Relaxed surfaces of V2O5 (P63/m)

Miller indices refer to the conventional cell with roughly a = 14.5 Å, c = 3.5 Å. A slab's termination, or an adsorbate's site, needn't be the most stable one. Unless it was free, the lattice is the bulk crystal's, which may come from another functional.

A (10-10) slab (30 O and 12 V atoms), relaxed in r2SCAN+D4:
42
Lattice="3.5555 0 0 0 14.206 0 0 0 27.9924" pbc="T T F"
O 0.889 11.719 7.456
O 0.889 0.031 8.398
O 2.667 4.499 8.406
V 0.889 12.494 8.808
O 2.667 1.776 9.432
O 2.667 12.455 9.427
V 0.889 1.236 9.703
V 2.667 3.745 9.771
O 0.889 3.199 10.052
O 0.889 11.179 10.311
V 2.667 11.131 10.912
O 0.889 0.389 11.022
O 2.667 5.002 11.047
O 2.667 9.382 11.248
O 2.667 11.811 12.322
O 2.667 2.941 12.642
V 2.667 4.506 12.752
O 2.667 7.18 12.783
V 2.667 8.749 12.913
O 0.889 4.944 13.164
O 0.889 9.229 13.267
O 2.667 4.977 14.725
O 2.667 9.262 14.828
V 0.889 5.457 15.079
O 0.889 7.026 15.209
V 0.889 9.7 15.241
O 0.889 11.265 15.35
O 0.889 2.395 15.671
O 0.889 4.824 16.745
O 0.889 9.205 16.946
O 2.667 13.817 16.971
V 0.889 3.075 17.08
O 2.667 3.027 17.682
O 2.667 11.007 17.941
V 0.889 10.461 18.222
V 2.667 12.97 18.289
O 0.889 1.751 18.566
O 0.889 12.43 18.56
V 2.667 1.712 19.184
O 0.889 9.707 19.587
O 2.667 14.175 19.594
O 2.667 2.487 20.537

A (11-21) slab (120 O and 48 V atoms), relaxed in r2SCAN+D4:
168
Lattice="14.6442 0 0 -6.0272 13.3464 0 0 0 27.2553" pbc="T T F"
O 4.12 1.688 7.048
O 6.725 0.887 7.139
O 10.447 7.828 7.317
O -1.182 12.244 7.325
O 1.551 3.447 7.475
O 2.192 10.954 7.659
O -3.825 11.501 7.695
V 5.317 0.576 7.752
O 8.236 9.349 7.796
O 2.455 5.98 7.904
V 2.711 2.238 8.001
O 7.431 6.785 7.952
V 8.809 7.908 8.021
O -2.085 9.448 8.143
V -2.353 11.205 8.145
O 12.484 3.77 8.362
O 9.915 4.892 8.426
O 4.859 8.301 8.506
O 2.041 1.019 8.737
V 1.846 4.793 8.711
V -3.166 8.157 8.77
O 3.342 13.014 8.782
V 10.853 3.767 9.034
O -2.303 6.868 9.011
V 5.951 7.039 8.954
O 0.154 5.228 9.06
V 2.505 11.525 9.082
O 3.315 3.434 9.161
O 9.99 2.263 9.288
O 5.202 5.676 9.286
O 6.025 10.6 9.322
O 5.345 0.755 9.525
O 9.654 7.894 9.608
V -1.139 4.259 9.802
O 0.797 11.713 9.817
O -2.129 11.808 9.82
V 5.08 9.518 9.916
O 3.483 10.276 9.878
O 11.658 0.274 10.024
V 10.15 0.664 10.116
O -0.43 2.947 10.269
O 6.416 7.96 10.393
O -3.141 9.103 10.524
O 11.569 4.198 10.597
O 2.42 5.108 10.553
O 5.526 3.214 10.663
V -0.627 11.856 10.716
O 7.599 1.558 10.757
V 3.839 3.756 10.948
O 8.751 10.028 11.014
V 6.058 1.584 11.053
O 3.454 7.616 11.071
O 3.289 12.703 11.24
V 9.589 8.735 11.305
O -1.192 5.333 11.424
O -0.793 10.383 11.529
O 3.204 2.558 11.732
V 2.768 6.411 11.821
O 10.82 6.538 11.818
O 5.436 9.623 11.818
O -0.525 13.133 11.877
O 10.125 1.476 11.976
O 8.401 7.663 12.045
O 1.072 6.883 12.098
V -2.232 9.338 12.062
O 4.159 5.057 12.183
V 11.595 5.207 12.183
V 6.713 8.221 12.274
O -1.474 8 12.376
O 6.47 12.026 12.568
O -4.044 9.163 12.766
O 5.958 1.863 12.939
V -0.163 5.833 12.855
O 5.959 7.012 12.948
V 3.426 13.15 12.917
O 10.453 4.167 12.993
O 12.373 2.396 13.066
O 0.664 4.564 13.249
V 5.664 10.861 13.228
V 10.827 2.402 13.333
O 1.924 13.264 13.425
O 4.081 11.568 13.504
O 7.097 9.409 13.591
O -2.303 10.445 13.592
O -1.997 5.576 13.663
O 3.247 6.612 13.664
O 8.419 2.756 13.83
O 6.262 4.453 13.751
V 5.543 0.272 13.923
V 4.68 5.159 14.027
O -4.965 11.456 14.006
O 3.997 0.278 14.189
O 10.413 0.811 14.316
V 6.918 2.871 14.338
O 4.385 9.009 14.307
O -0.109 11.853 14.263
V -4.137 10.188 14.401
O -0.257 6.857 14.489
O 3.874 3.994 14.687
O -2.827 8.02 14.88
V 3.63 7.8 14.981
V -1.251 10.813 15.073
O 6.184 10.964 15.073
V -2.069 6.682 15.194
O 1.943 8.358 15.211
O 9.271 9.137 15.158
O 6.246 1.198 15.28
O 10.869 2.887 15.378
O 4.907 6.397 15.437
O -0.477 9.482 15.438
V 7.576 9.61 15.434
O 13.167 0.116 15.523
O 11.137 5.638 15.727
O -3.109 10.687 15.831
O 7.055 3.318 16.015
V 0.755 7.286 15.95
V 10.313 1.09 16.202
O 1.592 5.993 16.241
O 6.89 8.404 16.184
V 6.505 12.265 16.308
O 8.772 1.116 16.498
V 10.971 4.165 16.539
O 4.818 12.807 16.593
O -1.16 6.917 16.731
O 7.923 10.913 16.702
O -1.226 11.823 16.658
O 3.928 8.06 16.862
O -3.871 13.074 16.986
V 6.221 2.01 17.14
O 4.713 2.4 17.231
V 5.264 6.503 17.339
O 12.473 4.213 17.435
O 9.546 4.307 17.439
O 6.86 5.745 17.377
V -3.162 11.761 17.453
O 0.689 8.127 17.647
O 11.025 1.919 17.73
O 4.318 5.42 17.934
O 6.381 0.411 17.967
O 5.141 10.344 17.969
O 7.028 12.587 18.094
V 7.838 4.495 18.174
O -1.998 9.153 18.244
O -4.455 10.793 18.196
V -0.509 12.254 18.221
V 4.392 8.982 18.302
O -0.314 1.655 18.518
O 7.001 3.007 18.474
V -1.134 7.864 18.485
V 8.498 11.228 18.544
O 5.485 7.719 18.749
O 0.429 11.129 18.83
O -2.141 12.251 18.893
V -1.948 4.816 19.111
O -2.216 6.572 19.113
V 1.534 8.113 19.235
V 13.66 0.436 19.255
O 2.912 9.235 19.303
O 7.889 10.04 19.351
V 11.054 2.099 19.503
O 2.108 6.672 19.459
O -0.475 4.52 19.561
O 8.152 5.067 19.597
O 8.792 12.573 19.781
O 11.525 3.777 19.93
O -0.104 8.193 19.938
O 9.645 1.787 20.116
O 12.251 0.986 20.207

A (20-21) slab (120 O and 48 V atoms), relaxed in r2SCAN+D4:
168
Lattice="14.206 0 0 7.103 14.21 0 0 0 27.7772" pbc="T T F"
O 10.011 3.817 6.931
O 1.926 3.098 7.897
O 12.418 2.938 7.987
V 10.666 2.973 8.088
O 16.662 5.748 8.157
O 16.577 12.965 8.189
O 12.012 13.111 8.206
O 9.722 1.499 8.413
O 4.658 1.602 8.456
O 7.673 9.676 8.491
O 4.385 8.387 8.819
V 2.999 2.103 8.872
O 14.215 4.878 8.85
O 10.056 8.421 8.906
O 14.299 11.486 8.853
V 15.976 4.606 8.967
O 7.099 7.113 9.1
V 8.31 8.435 9.209
V 15.824 11.757 9.198
O 6.932 0.362 9.274
O 9.836 11.815 9.301
V 11.41 11.879 9.332
V 9.876 0.064 9.44
V 5.366 0.235 9.364
O 2.283 0.869 9.546
V 12.905 3.873 9.497
O 16.696 10.249 9.528
O 19.249 10.931 9.455
O 10.844 3.859 9.612
V 5.44 7.337 9.715
O 11.911 10.217 9.743
O 18.507 14.113 9.7
O 3.126 3.493 9.96
V 18.342 9.79 10.005
O 4.75 5.962 10.113
O 13.59 2.808 10.415
O 9.472 6.083 10.461
V 10.707 9.123 10.464
O 16.086 12.819 10.58
O 11.945 12.975 10.617
O 12.33 5.226 10.774
O 16.054 5.255 10.833
O 8.709 8.883 10.887
O 5.472 8.539 11.024
O 9.258 0.895 11.124
V 10.376 4.969 11.1
O 11.556 7.983 11.143
O 4.961 1.058 11.163
O 16.706 7.915 11.162
O 9.248 3.727 11.683
V 3.259 4.167 11.726
O 5.002 3.755 11.77
O 14.238 7.039 11.796
O 7.431 11.099 11.773
V 15.985 6.74 11.928
O 18.245 10.256 11.91
O 10.266 10.314 11.983
O 14.133 13.588 12.326
V 15.708 13.622 12.27
V 11.524 13.708 12.33
V 9.701 2.161 12.411
O 11.264 2.197 12.376
O 7.09 2.259 12.448
V 12.924 5.959 12.363
V 8.311 9.962 12.393
O 9.96 13.647 12.385
V 5.515 2.228 12.482
O 18.721 12.86 12.458
O 2.597 3.032 12.581
O 10.964 5.618 12.699
O 3.217 5.656 12.767
V 5.356 9.123 12.842
O 16.287 12.13 13.044
O 13.705 4.806 13.071
O 7.089 8.836 13.061
V 18.009 11.647 13.14
O 12.011 12.156 13.081
O 9.142 0.607 13.525
O 9.629 7.942 13.459
O 4.901 0.725 13.582
O 4.6 7.945 13.571
V 10.835 10.963 13.627
O 12.384 7.106 13.803
O 16.039 7.214 13.793
O 19.476 10.554 13.984
O 8.925 10.663 13.974
O 9.305 2.834 14.195
V 10.474 6.805 14.151
O 16.709 9.823 14.206
O 5.064 2.951 14.252
O 11.68 9.827 14.318
V 3.3 6.122 14.637
O 5.022 5.638 14.734
O 9.298 5.613 14.696
O 14.22 8.933 14.717
O 7.604 12.963 14.706
V 15.953 8.645 14.935
O 18.092 12.112 15.01
O 10.345 12.15 15.078
O 11.609 0.526 15.197
O 7.116 1.299 15.329
V 8.691 1.33 15.295
O 2.588 4.908 15.319
O 2.942 1.361 15.402
V 4.505 1.398 15.366
V 9.785 4.06 15.447
O 11.349 4.121 15.393
V 12.998 7.806 15.384
V 8.385 11.809 15.414
V 5.602 4.147 15.507
O 7.177 4.18 15.451
O 11.043 7.455 15.794
V 19.53 11.028 15.849
O 17.27 7.513 15.867
O 13.878 6.669 16.004
O 7.071 10.729 15.981
O 16.307 14.014 16.007
V 18.05 13.601 16.051
O 12.061 14.042 16.094
O 9.245 2.5 16.614
O 9.753 9.785 16.634
O 18.809 9.854 16.615
O 4.948 2.663 16.653
V 10.933 12.8 16.677
O 15.837 9.23 16.753
O 12.6 8.885 16.89
O 19.462 12.514 16.944
O 8.979 12.542 17.003
O 9.364 4.793 17.161
O 5.223 4.949 17.197
V 10.602 8.646 17.313
O 11.837 11.685 17.317
O 0.616 0.75 17.362
O 16.56 11.807 17.664
O 11.08 0.065 17.817
V 17.173 7.978 17.772
O 9.398 7.552 18.034
O 2.802 3.656 18.077
V 15.869 10.431 18.062
O 11.923 2.69 18.231
O 4.613 7.52 18.249
O 10.465 13.909 18.165
V 4.33 3.495 18.337
O 16.266 6.838 18.322
V 8.404 13.896 18.28
V 8.84 3.323 18.413
V 9.899 5.889 18.445
O 7.274 3.196 18.503
O 11.473 5.954 18.477
V 5.485 6.011 18.58
V 12.999 9.333 18.568
O 14.21 10.655 18.678
V 19.54 13.162 18.81
V 11.207 1.455 18.905
O 7.01 6.283 18.924
O 11.253 9.348 18.871
O 7.094 12.89 18.927
O 16.924 9.382 18.958
O 9.548 1.956 19.322
O 13.636 8.093 19.286
O 4.484 2.06 19.364
O 9.297 4.658 19.571
O 4.732 4.804 19.588
O 18.853 12.021 19.62
V 3.54 0.585 19.689
O 1.788 0.621 19.79
O 12.28 0.46 19.88
O 11.298 13.952 20.846
